Relaxed structures from a DFT study of these cases:
- HfCl4 adsorbed on a full inhibitor layer of (dimethylamino)trimethylsilane (bound by SiMe3(NMe2) → SiC5H14N* + ½ H2; 2.0 per nm²), less one molecule per cell, on bare Mo(110)
- the reaction [C5H14NSi]* + HfCl4 → Cl* + [C5H14NSi]HfCl3* at a full inhibitor layer of (dimethylamino)trimethylsilane (bound by SiMe3(NMe2) → SiC5H14N* + ½ H2; 2.0 per nm²) on bare Mo(110)
- the reaction HfCl4 → HfCl3* + Cl* at a full inhibitor layer of (dimethylamino)trimethylsilane (bound by SiMe3(NMe2) → SiC5H14N* + ½ H2; 2.0 per nm²), less one molecule per cell, on bare Mo(110)
- the reaction HfCl4 → HfCl4* (between the inhibitors) at a full inhibitor layer of (dimethylamino)trimethylsilane (bound by SiMe3(NMe2) → SiC5H14N* + ½ H2; 2.0 per nm²) on bare Mo(110)
- the reaction HfCl4 → HfCl3* + Cl* at a full inhibitor layer of (dimethylamino)trimethylsilane (bound by SiMe3(NMe2) → SiC5H14N* + ½ H2; 2.0 per nm²) on bare Mo(110)
- HfCl4 adsorbed on a full inhibitor layer of (dimethylamino)trimethylsilane (bound by SiMe3(NMe2) → SiC5H14N* + ½ H2; 2.0 per nm²) on bare Mo(110)

They can include metastable forms and reference structures, such as a clean host or a free molecule. Learned potentials proposed many of the starting structures, and made any amorphous part.

A slab (C15Cl4H42HfMo88N3Si3), relaxed in r2SCAN+rVV10 with the first 44 atoms held:
156
Lattice="12.9631 0 0 -6.1003 11.8623 0 0 0 27.5" pbc="T T F"
Mo 6.482 0 6
Mo 9.15 0.539 6
Mo 11.819 1.078 6
Mo 1.525 1.618 6
Mo 4.194 2.157 6
Mo 6.863 2.696 6
Mo 9.532 3.235 6
Mo -0.762 3.774 6
Mo 1.906 4.314 6
Mo 4.575 4.853 6
Mo 7.244 5.392 6
Mo -3.05 5.931 6
Mo -0.381 6.47 6
Mo 2.288 7.01 6
Mo 4.957 7.549 6
Mo 7.625 8.088 6
Mo -2.669 8.627 6
Mo 0 9.166 6
Mo 2.669 9.706 6
Mo 5.338 10.245 6
Mo -4.957 10.784 6
Mo -2.288 11.323 6
Mo 0 0 8.223
Mo 2.669 0.539 8.223
Mo 5.338 1.078 8.223
Mo 8.007 1.618 8.223
Mo 10.676 2.157 8.223
Mo 0.381 2.696 8.223
Mo 3.05 3.235 8.223
Mo 5.719 3.774 8.223
Mo 8.388 4.314 8.223
Mo -1.906 4.853 8.223
Mo 0.763 5.392 8.223
Mo 3.431 5.931 8.223
Mo 6.1 6.47 8.223
Mo 8.769 7.01 8.223
Mo -1.525 7.549 8.223
Mo 1.144 8.088 8.223
Mo 3.813 8.627 8.223
Mo 6.482 9.166 8.223
Mo -3.813 9.706 8.223
Mo -1.144 10.245 8.223
Mo 1.525 10.784 8.223
Mo 4.194 11.323 8.223
Mo -0.758 3.758 10.423
Mo 4.96 7.544 10.449
Mo 7.606 8.101 10.44
Mo 6.479 0.003 10.453
Mo 9.147 0.536 10.466
Mo 11.822 1.082 10.455
Mo 1.532 1.622 10.47
Mo 4.191 2.138 10.463
Mo 6.88 2.707 10.474
Mo 9.541 3.242 10.466
Mo 1.896 4.306 10.463
Mo 4.569 4.84 10.451
Mo 7.242 5.394 10.472
Mo 9.906 5.913 10.469
Mo -0.386 6.457 10.473
Mo 2.298 7.028 10.456
Mo -2.676 8.619 10.465
Mo -0.001 9.176 10.453
Mo 2.674 9.713 10.468
Mo 5.334 10.225 10.463
Mo -4.946 10.799 10.471
Mo -2.283 11.318 10.452
Mo 12.948 0.021 12.588
Mo 5.338 1.075 12.591
Mo 8.025 1.637 12.58
Mo 10.709 2.23 12.581
Mo 3.022 3.286 12.625
Mo 5.68 3.775 12.578
Mo -1.968 4.898 12.62
Mo 0.774 5.418 12.574
Mo 3.443 5.948 12.572
Mo 6.119 6.447 12.573
Mo 8.763 6.997 12.578
Mo -1.474 7.577 12.633
Mo 1.148 8.098 12.582
Mo 6.484 9.161 12.569
Mo -3.804 9.7 12.581
Mo -1.115 10.218 12.564
Mo 4.171 11.385 12.592
Mo 2.684 0.507 12.687
Mo 0.406 2.683 12.658
Mo 3.805 8.6 12.72
Mo 1.549 10.744 12.663
Mo 8.325 4.245 12.784
C -2.593 6.393 14.327
H -3.556 7.015 14.494
C 2.696 11.359 14.53
C 1.543 3.115 14.585
H 3.79 11.67 14.614
H 2.643 3.387 14.685
H -1.841 7.091 14.786
H 6.514 11.81 14.947
H 8.304 0.359 15.008
H 4.927 0.407 15.065
N 2.814 0.505 15.099
H 1.08 3.978 15.087
H 5.939 8.342 15.079
N 3.852 8.678 15.134
N 8.357 4.443 15.193
H -4.351 10.534 15.24
H 4.274 2.045 15.305
H 11.24 3.027 15.27
H 6.298 4.897 15.323
H 7.355 6.315 15.299
H 0.65 8.429 15.316
H 5.471 10.041 15.279
H -2.584 10.387 15.29
H 4.295 6.626 15.365
H 2.565 7.007 15.388
H 8.94 2.427 15.47
H 7.193 2.718 15.521
C 4.131 0.994 15.56
C 5.224 9.021 15.569
C -3.435 10.992 15.624
Si 1.476 1.594 15.656
Si 9.967 5.145 15.654
C 7.251 5.298 15.686
C 3.548 7.352 15.708
Si 2.658 9.927 15.716
C -0.068 0.552 15.822
C 8.169 3.115 15.817
H 12.038 1.188 16.047
C -1.795 3.78 16.058
C 1.006 9.133 16.074
H 0.253 9.925 16.134
H -0.8 4.215 16.169
H 4.246 0.861 16.645
H 5.337 8.914 16.657
H -3.457 10.983 16.724
H 6.931 11.72 16.66
H 7.233 5.325 16.782
H 3.587 7.393 16.811
H 8.206 3.182 16.915
H 10.898 3.307 17.008
H 1.04 8.621 17.04
H 9.137 6.983 17.155
C 9.767 6.098 17.262
H 4.19 11.12 17.315
C 1.834 2.078 17.444
C 3.266 10.542 17.39
H 2.729 2.702 17.51
H -2.205 6.435 17.581
Cl 0.956 5.692 17.677
H 0.979 2.649 17.82
Cl 4.649 4.542 17.84
H 2.5 11.201 17.81
H 1.972 1.223 18.112
H 9.36 5.483 18.069
H 3.423 9.734 18.11
Hf 2.801 5.295 19.01
Cl 3.38 7.311 19.966
Cl 2.276 3.858 20.731

A slab (C15Cl4H42HfMo88N3Si3), relaxed in r2SCAN+rVV10 with the first 44 atoms held:
156
Lattice="12.9631 0 0 -6.1003 11.8623 0 0 0 27.5" pbc="T T F"
Mo 6.482 0 6
Mo 9.15 0.539 6
Mo 11.819 1.078 6
Mo 1.525 1.618 6
Mo 4.194 2.157 6
Mo 6.863 2.696 6
Mo 9.532 3.235 6
Mo -0.762 3.774 6
Mo 1.906 4.314 6
Mo 4.575 4.853 6
Mo 7.244 5.392 6
Mo -3.05 5.931 6
Mo -0.381 6.47 6
Mo 2.288 7.01 6
Mo 4.957 7.549 6
Mo 7.625 8.088 6
Mo -2.669 8.627 6
Mo 0 9.166 6
Mo 2.669 9.706 6
Mo 5.338 10.245 6
Mo -4.957 10.784 6
Mo -2.288 11.323 6
Mo 0 0 8.223
Mo 2.669 0.539 8.223
Mo 5.338 1.078 8.223
Mo 8.007 1.618 8.223
Mo 10.676 2.157 8.223
Mo 0.381 2.696 8.223
Mo 3.05 3.235 8.223
Mo 5.719 3.774 8.223
Mo 8.388 4.314 8.223
Mo -1.906 4.853 8.223
Mo 0.763 5.392 8.223
Mo 3.431 5.931 8.223
Mo 6.1 6.47 8.223
Mo 8.769 7.01 8.223
Mo -1.525 7.549 8.223
Mo 1.144 8.088 8.223
Mo 3.813 8.627 8.223
Mo 6.482 9.166 8.223
Mo -3.813 9.706 8.223
Mo -1.144 10.245 8.223
Mo 1.525 10.784 8.223
Mo 4.194 11.323 8.223
Mo -0.758 3.757 10.427
Mo 7.605 8.101 10.441
Mo 6.482 0.004 10.457
Mo 9.147 0.537 10.466
Mo 11.822 1.083 10.456
Mo 1.531 1.623 10.469
Mo 4.192 2.138 10.464
Mo 6.88 2.707 10.476
Mo 9.539 3.24 10.468
Mo 1.896 4.307 10.463
Mo 4.57 4.84 10.451
Mo 7.242 5.392 10.471
Mo 9.904 5.912 10.468
Mo -0.386 6.456 10.473
Mo 2.299 7.029 10.456
Mo 4.96 7.542 10.45
Mo -2.677 8.618 10.464
Mo -0.001 9.176 10.452
Mo 2.674 9.714 10.468
Mo 5.334 10.224 10.462
Mo -4.945 10.799 10.471
Mo -2.283 11.318 10.452
Mo -0.012 0.022 12.587
Mo 5.337 1.074 12.593
Mo 8.029 1.634 12.591
Mo 10.714 2.233 12.583
Mo 3.022 3.286 12.622
Mo 5.682 3.777 12.579
Mo -1.97 4.896 12.62
Mo 0.776 5.42 12.574
Mo 3.444 5.953 12.573
Mo 6.114 6.448 12.575
Mo 8.76 6.995 12.575
Mo -1.478 7.576 12.628
Mo 1.149 8.101 12.582
Mo 6.48 9.164 12.567
Mo -3.805 9.701 12.581
Mo -1.12 10.218 12.563
Mo 4.172 11.387 12.587
Mo 2.683 0.506 12.689
Mo 0.411 2.68 12.662
Mo 3.798 8.603 12.725
Mo 1.544 10.745 12.662
Mo 8.323 4.243 12.79
C -2.593 6.4 14.321
H -3.561 7.017 14.489
C 2.691 11.395 14.515
C 1.551 3.123 14.586
H 3.791 11.688 14.598
H 2.653 3.396 14.678
H -1.844 7.105 14.776
H 4.933 0.404 15.043
H 8.312 0.404 14.994
H 6.519 11.837 14.973
N 2.819 0.509 15.098
H 1.092 3.988 15.088
H 5.922 8.363 15.09
N 3.836 8.71 15.135
N 8.351 4.474 15.204
H -4.351 10.542 15.249
H 4.284 2.044 15.297
H 11.218 3.024 15.271
H 6.301 4.969 15.324
H 7.385 6.366 15.28
H 0.629 8.47 15.329
H 5.462 10.064 15.285
H -2.586 10.388 15.293
H 4.262 6.656 15.365
H 2.535 7.05 15.394
C 4.143 0.992 15.547
H 8.899 2.453 15.518
H 7.156 2.772 15.546
C 5.208 9.046 15.576
C -3.433 10.998 15.628
Si 1.492 1.607 15.665
Si 9.971 5.158 15.655
C 7.261 5.357 15.682
C 3.521 7.387 15.711
Si 2.643 9.966 15.71
C -0.055 0.574 15.848
C 8.135 3.159 15.846
H 12.056 1.215 16.08
C -1.805 3.781 16.057
C 0.987 9.185 16.076
H 0.238 9.984 16.116
H -0.804 4.204 16.165
H 4.27 0.854 16.63
H 5.316 8.939 16.664
H -3.451 10.993 16.728
H -6.018 11.741 16.684
H 7.242 5.4 16.778
H 3.563 7.426 16.814
H 8.16 3.243 16.943
H 10.886 3.313 17.009
H 1.013 8.693 17.053
H 9.169 7.013 17.15
C 9.795 6.125 17.258
H 4.181 11.149 17.316
C 1.871 2.1 17.448
C 3.25 10.581 17.383
H 2.759 2.734 17.503
H -2.171 6.459 17.562
Cl 0.985 5.668 17.669
H 1.012 2.659 17.832
Cl 4.689 4.562 17.815
H 2.487 11.248 17.798
H 2.026 1.248 18.116
H 9.393 5.52 18.076
H 3.394 9.77 18.104
Hf 2.831 5.265 19
Cl 3.378 7.287 19.963
Cl 2.335 3.81 20.716

A slab (C15H42Mo88N3Si3), relaxed in r2SCAN+rVV10 with the first 44 atoms held:
151
Lattice="12.9631 0 0 -6.1003 11.8623 0 0 0 25" pbc="T T F"
Mo 6.482 0 6
Mo 9.15 0.539 6
Mo 11.819 1.078 6
Mo 1.525 1.618 6
Mo 4.194 2.157 6
Mo 6.863 2.696 6
Mo 9.532 3.235 6
Mo -0.762 3.774 6
Mo 1.906 4.314 6
Mo 4.575 4.853 6
Mo 7.244 5.392 6
Mo -3.05 5.931 6
Mo -0.381 6.47 6
Mo 2.288 7.01 6
Mo 4.957 7.549 6
Mo 7.625 8.088 6
Mo -2.669 8.627 6
Mo 0 9.166 6
Mo 2.669 9.706 6
Mo 5.338 10.245 6
Mo -4.957 10.784 6
Mo -2.288 11.323 6
Mo 0 0 8.223
Mo 2.669 0.539 8.223
Mo 5.338 1.078 8.223
Mo 8.007 1.618 8.223
Mo 10.676 2.157 8.223
Mo 0.381 2.696 8.223
Mo 3.05 3.235 8.223
Mo 5.719 3.774 8.223
Mo 8.388 4.314 8.223
Mo -1.906 4.853 8.223
Mo 0.763 5.392 8.223
Mo 3.431 5.931 8.223
Mo 6.1 6.47 8.223
Mo 8.769 7.01 8.223
Mo -1.525 7.549 8.223
Mo 1.144 8.088 8.223
Mo 3.813 8.627 8.223
Mo 6.482 9.166 8.223
Mo -3.813 9.706 8.223
Mo -1.144 10.245 8.223
Mo 1.525 10.784 8.223
Mo 4.194 11.323 8.223
Mo 11.819 1.081 10.45
Mo -0.749 3.761 10.428
Mo 4.962 7.545 10.446
Mo 7.601 8.101 10.444
Mo -0.009 9.169 10.447
Mo 6.478 0.005 10.458
Mo 9.142 0.537 10.457
Mo 1.535 1.624 10.467
Mo 4.194 2.135 10.462
Mo 6.878 2.714 10.472
Mo 9.532 3.238 10.469
Mo 1.903 4.315 10.462
Mo 4.581 4.85 10.457
Mo 7.248 5.398 10.476
Mo 9.894 5.925 10.469
Mo -0.384 6.463 10.469
Mo 2.3 7.032 10.463
Mo -2.683 8.616 10.471
Mo 2.672 9.711 10.464
Mo 5.33 10.222 10.459
Mo -4.943 10.8 10.467
Mo -2.289 11.316 10.45
Mo -0.009 0.036 12.573
Mo 5.315 1.076 12.58
Mo 8.032 1.609 12.599
Mo 10.72 2.218 12.581
Mo 0.401 2.68 12.648
Mo 3.037 3.304 12.59
Mo 5.703 3.786 12.59
Mo -1.934 4.851 12.569
Mo 0.794 5.412 12.59
Mo 3.475 5.989 12.581
Mo 6.134 6.464 12.592
Mo 8.807 6.956 12.625
Mo -1.509 7.603 12.637
Mo 1.139 8.092 12.584
Mo 6.492 9.156 12.564
Mo -3.81 9.71 12.584
Mo -1.141 10.228 12.573
Mo 1.512 10.743 12.628
Mo 4.182 11.392 12.574
Mo 2.64 0.528 12.722
Mo 3.786 8.624 12.74
Mo 8.335 4.221 12.796
C -2.628 6.414 14.33
C 2.599 11.525 14.434
C 1.527 3.389 14.488
H -1.954 5.488 14.49
H 3.706 11.792 14.544
H 2.635 3.667 14.571
H -1.969 7.205 14.781
H 8.225 0.55 14.9
H 1.073 4.285 14.959
H 4.785 0.365 15.106
N 2.7 0.714 15.144
H 5.895 8.749 15.092
H 4.329 2.078 15.239
N 8.547 4.282 15.234
N 3.788 8.902 15.154
H 12.392 0.593 15.26
H 9.212 2.28 15.341
H 0.599 8.508 15.282
H 5.295 10.396 15.295
H 10.508 3.471 15.356
H 6.861 6.924 15.399
H -2.952 10.531 15.405
H -4.681 10.906 15.421
H 6.47 4.652 15.475
H 4.339 6.891 15.492
H 2.596 7.174 15.475
C 4.073 1.069 15.569
H 6.948 2.957 15.584
C 5.128 9.36 15.585
Si 1.5 1.97 15.7
C 9.501 3.261 15.725
Si 9.133 5.941 15.675
Si 2.528 10.112 15.659
C -3.701 11.256 15.746
C 3.552 7.588 15.798
C 7.238 3.976 15.855
H 8.004 8.084 16.05
C 0.905 9.257 16.018
H 0.11 10.009 16.037
C -0.142 1.164 16.088
C 7.69 7.038 16.099
H -0.857 1.959 16.324
H 4.187 1 16.66
H 5.255 9.255 16.671
H 9.512 3.222 16.822
H -3.668 11.304 16.846
H 3.567 7.678 16.895
H -0.055 0.519 16.968
H 7.29 4.051 16.952
H 0.953 8.784 17.005
H -1.903 5.27 17.15
H 7.338 6.826 17.114
H 3.029 3.192 17.279
C -2.837 5.823 17.27
C 3.058 10.82 17.325
H 3.957 11.436 17.253
C 2.103 2.619 17.363
H -2.577 6.84 17.582
H 2.251 11.46 17.695
H 1.34 3.291 17.767
H 2.258 1.826 18.101
H 9.561 5.369 18.088
H 3.23 10.05 18.082

A slab (C15H42Mo88N3Si3), relaxed in r2SCAN+rVV10 with the first 44 atoms held:
151
Lattice="12.9631 0 0 -6.1003 11.8623 0 0 0 25" pbc="T T F"
Mo 6.482 0 6
Mo 9.15 0.539 6
Mo 11.819 1.078 6
Mo 1.525 1.618 6
Mo 4.194 2.157 6
Mo 6.863 2.696 6
Mo 9.532 3.235 6
Mo -0.762 3.774 6
Mo 1.906 4.314 6
Mo 4.575 4.853 6
Mo 7.244 5.392 6
Mo -3.05 5.931 6
Mo -0.381 6.47 6
Mo 2.288 7.01 6
Mo 4.957 7.549 6
Mo 7.625 8.088 6
Mo -2.669 8.627 6
Mo 0 9.166 6
Mo 2.669 9.706 6
Mo 5.338 10.245 6
Mo -4.957 10.784 6
Mo -2.288 11.323 6
Mo 0 0 8.223
Mo 2.669 0.539 8.223
Mo 5.338 1.078 8.223
Mo 8.007 1.618 8.223
Mo 10.676 2.157 8.223
Mo 0.381 2.696 8.223
Mo 3.05 3.235 8.223
Mo 5.719 3.774 8.223
Mo 8.388 4.314 8.223
Mo -1.906 4.853 8.223
Mo 0.763 5.392 8.223
Mo 3.431 5.931 8.223
Mo 6.1 6.47 8.223
Mo 8.769 7.01 8.223
Mo -1.525 7.549 8.223
Mo 1.144 8.088 8.223
Mo 3.813 8.627 8.223
Mo 6.482 9.166 8.223
Mo -3.813 9.706 8.223
Mo -1.144 10.245 8.223
Mo 1.525 10.784 8.223
Mo 4.194 11.323 8.223
Mo -0.758 3.755 10.43
Mo 4.57 4.842 10.449
Mo 4.96 7.545 10.448
Mo 7.606 8.102 10.437
Mo 6.476 0.003 10.452
Mo 9.147 0.531 10.467
Mo 11.819 1.081 10.456
Mo 1.532 1.621 10.469
Mo 4.192 2.136 10.462
Mo 6.88 2.707 10.473
Mo 9.54 3.243 10.465
Mo 1.896 4.305 10.461
Mo 7.243 5.396 10.469
Mo 9.906 5.913 10.469
Mo -0.385 6.456 10.476
Mo 2.297 7.029 10.457
Mo -2.674 8.618 10.465
Mo 0.001 9.177 10.456
Mo 2.674 9.715 10.469
Mo 5.333 10.227 10.467
Mo -4.946 10.798 10.47
Mo -2.283 11.318 10.452
Mo 12.949 0.019 12.583
Mo 5.338 1.07 12.593
Mo 8.019 1.637 12.569
Mo 10.707 2.219 12.58
Mo 3.025 3.285 12.614
Mo 5.687 3.778 12.578
Mo -1.97 4.894 12.629
Mo 0.776 5.414 12.575
Mo 3.449 5.948 12.569
Mo 6.124 6.443 12.567
Mo 8.753 6.994 12.579
Mo -1.48 7.576 12.632
Mo 1.152 8.094 12.584
Mo 6.488 9.165 12.574
Mo -3.801 9.706 12.577
Mo -1.116 10.217 12.566
Mo 4.172 11.384 12.608
Mo 2.675 0.51 12.695
Mo 0.4 2.681 12.661
Mo 3.816 8.59 12.712
Mo 1.557 10.743 12.675
Mo 8.337 4.242 12.781
C -2.632 6.425 14.322
H -3.598 7.053 14.48
C 1.547 3.171 14.567
C 2.714 11.258 14.571
H 2.644 3.469 14.65
H 3.802 11.584 14.653
H -1.881 7.135 14.77
H 4.926 0.383 15.023
H 6.016 8.345 15.042
H 12.626 0.082 15.098
H 8.31 0.244 15.057
N 2.817 0.552 15.106
H 1.075 4.037 15.059
N 3.917 8.603 15.126
N 8.424 4.329 15.212
H 0.729 8.268 15.249
H 4.328 2.047 15.253
H 4.432 6.565 15.313
H 5.488 10.026 15.27
H -2.642 10.414 15.308
H -4.402 10.619 15.308
H 7.516 2.445 15.448
H 9.288 2.398 15.383
H -1.393 3.353 15.405
H 6.322 4.474 15.354
H 7.164 6.027 15.405
H 2.693 6.883 15.354
C 4.161 1.003 15.527
C 5.279 8.992 15.547
Si 1.531 1.692 15.699
C 7.208 4.989 15.743
Si 9.939 5.221 15.685
C 3.664 7.255 15.683
Si 2.692 9.805 15.727
C -3.462 11.052 15.658
C 8.432 2.957 15.766
C -0.032 0.695 15.956
C 1.064 8.943 16.044
H 12.094 1.362 16.173
C -1.66 4.059 16.193
H 0.282 9.701 16.151
H -0.773 4.668 16.396
H 4.3 0.882 16.61
H 5.413 8.874 16.632
H 0.102 0.029 16.815
H 7.186 4.958 16.841
H 3.704 7.265 16.783
H -3.451 11.063 16.759
H 8.463 2.969 16.866
H 8.816 7.013 17.048
H 1.12 8.375 16.979
H 11.047 3.521 17.111
C 9.555 6.229 17.226
C 2.013 2.252 17.432
H 2.89 2.903 17.433
C 3.261 10.395 17.425
H 4.166 11.005 17.372
H -2.483 6.716 17.551
H 1.18 2.826 17.85
H 2.471 11.018 17.856
H 2.204 1.418 18.113
H 9.204 5.612 18.058
H 3.441 9.575 18.127

A slab (C15Cl4H42HfMo88N3Si3), relaxed in r2SCAN+rVV10 with the first 44 atoms held:
156
Lattice="12.9631 0 0 -6.1003 11.8623 0 0 0 27.5" pbc="T T F"
Mo 6.482 0 6
Mo 9.15 0.539 6
Mo 11.819 1.078 6
Mo 1.525 1.618 6
Mo 4.194 2.157 6
Mo 6.863 2.696 6
Mo 9.532 3.235 6
Mo -0.762 3.774 6
Mo 1.906 4.314 6
Mo 4.575 4.853 6
Mo 7.244 5.392 6
Mo -3.05 5.931 6
Mo -0.381 6.47 6
Mo 2.288 7.01 6
Mo 4.957 7.549 6
Mo 7.625 8.088 6
Mo -2.669 8.627 6
Mo 0 9.166 6
Mo 2.669 9.706 6
Mo 5.338 10.245 6
Mo -4.957 10.784 6
Mo -2.288 11.323 6
Mo 0 0 8.223
Mo 2.669 0.539 8.223
Mo 5.338 1.078 8.223
Mo 8.007 1.618 8.223
Mo 10.676 2.157 8.223
Mo 0.381 2.696 8.223
Mo 3.05 3.235 8.223
Mo 5.719 3.774 8.223
Mo 8.388 4.314 8.223
Mo -1.906 4.853 8.223
Mo 0.763 5.392 8.223
Mo 3.431 5.931 8.223
Mo 6.1 6.47 8.223
Mo 8.769 7.01 8.223
Mo -1.525 7.549 8.223
Mo 1.144 8.088 8.223
Mo 3.813 8.627 8.223
Mo 6.482 9.166 8.223
Mo -3.813 9.706 8.223
Mo -1.144 10.245 8.223
Mo 1.525 10.784 8.223
Mo 4.194 11.323 8.223
Mo 4.209 2.154 10.426
Mo -0.741 3.773 10.442
Mo 4.965 7.552 10.441
Mo 7.631 8.116 10.447
Mo 0.372 11.86 10.445
Mo 9.14 0.54 10.46
Mo 11.831 1.075 10.455
Mo 1.539 1.622 10.459
Mo 6.87 2.709 10.465
Mo 9.541 3.258 10.464
Mo 1.893 4.308 10.452
Mo 4.575 4.837 10.458
Mo 7.257 5.397 10.479
Mo -3.051 5.937 10.488
Mo -0.399 6.477 10.453
Mo 2.298 7.014 10.459
Mo -2.662 8.639 10.487
Mo 0.008 9.162 10.461
Mo 2.673 9.717 10.477
Mo 5.324 10.23 10.465
Mo -4.967 10.778 10.451
Mo -2.308 11.32 10.459
Mo 2.64 0.55 12.549
Mo 8.03 1.647 12.533
Mo 6.129 6.457 12.534
Mo -0.019 0.037 12.562
Mo 5.354 1.085 12.564
Mo 10.697 2.194 12.572
Mo 3.002 3.257 12.599
Mo 5.672 3.781 12.591
Mo -1.967 4.835 12.618
Mo 0.788 5.37 12.599
Mo 3.473 5.964 12.565
Mo 8.816 6.967 12.617
Mo 1.183 8.079 12.568
Mo 6.479 9.155 12.584
Mo -1.127 10.227 12.648
Mo 4.188 11.395 12.61
Mo 0.371 2.712 12.672
Mo 3.822 8.558 12.695
Mo -3.839 9.731 12.696
Mo 1.622 10.734 12.68
Mo 8.347 4.31 12.817
Mo -1.42 7.61 12.755
C 1.388 3.759 14.376
C 9.493 5.46 14.39
H 2.525 3.681 14.539
H 9.396 6.585 14.55
H 1.206 4.872 14.577
H -2.376 5.256 14.602
C 2.88 11.088 14.592
H 7.37 1.552 14.684
H 6.204 8.248 14.701
H 3.873 11.639 14.663
H 5.507 3.012 14.765
Cl -0.608 11.514 14.851
N 7.517 3.58 15.139
H 4.606 6.443 15.101
N 4.133 8.493 15.068
H 5.679 9.935 15.063
H 2.224 11.822 15.066
H 9.007 2.087 15.234
Hf -2.142 9.538 15.176
H 5.737 4.7 15.33
C 5.524 8.882 15.316
Cl -4.514 9.775 15.277
C 7.935 2.208 15.383
C 6.093 3.679 15.442
H 2.901 6.808 15.423
Cl -1.277 7.333 15.41
H 1.052 8.334 15.46
H 0.297 0.694 15.578
H 11.818 1.696 15.626
C 3.924 7.139 15.611
H 3.689 1.747 15.72
Si 3.046 9.725 15.822
Si 8.573 4.824 15.863
H 6.927 6.663 15.865
C -0.177 1.526 16.106
Si 0.861 3.079 16.09
C 1.483 8.874 16.304
H 7.659 1.853 16.388
H -0.928 4.732 16.369
H 5.829 8.724 16.358
H 2.45 0.714 16.46
H 5.865 3.323 16.456
H 3.705 4.283 16.543
C 3.092 1.58 16.634
C 7.538 6.169 16.62
H 4.13 7.097 16.691
H 0.742 9.598 16.654
H 10.286 3.275 16.866
C -0.032 4.478 16.934
N 2.298 2.739 17.006
H 0.574 5.386 16.975
H -0.34 1.226 17.147
H 8.197 6.928 17.053
H 1.638 8.16 17.118
C 9.57 4.019 17.217
H 4.754 10.952 17.203
H 3.783 1.311 17.441
C 3.131 3.862 17.388
H 6.886 5.796 17.413
C 3.851 10.367 17.391
Cl -1.897 10.037 17.547
H 2.527 4.665 17.814
H 10.125 4.78 17.769
H 8.892 3.529 17.922
H 3.134 11.021 17.898
H -0.33 4.214 17.951
H 4.103 9.568 18.094
H 3.853 3.549 18.151
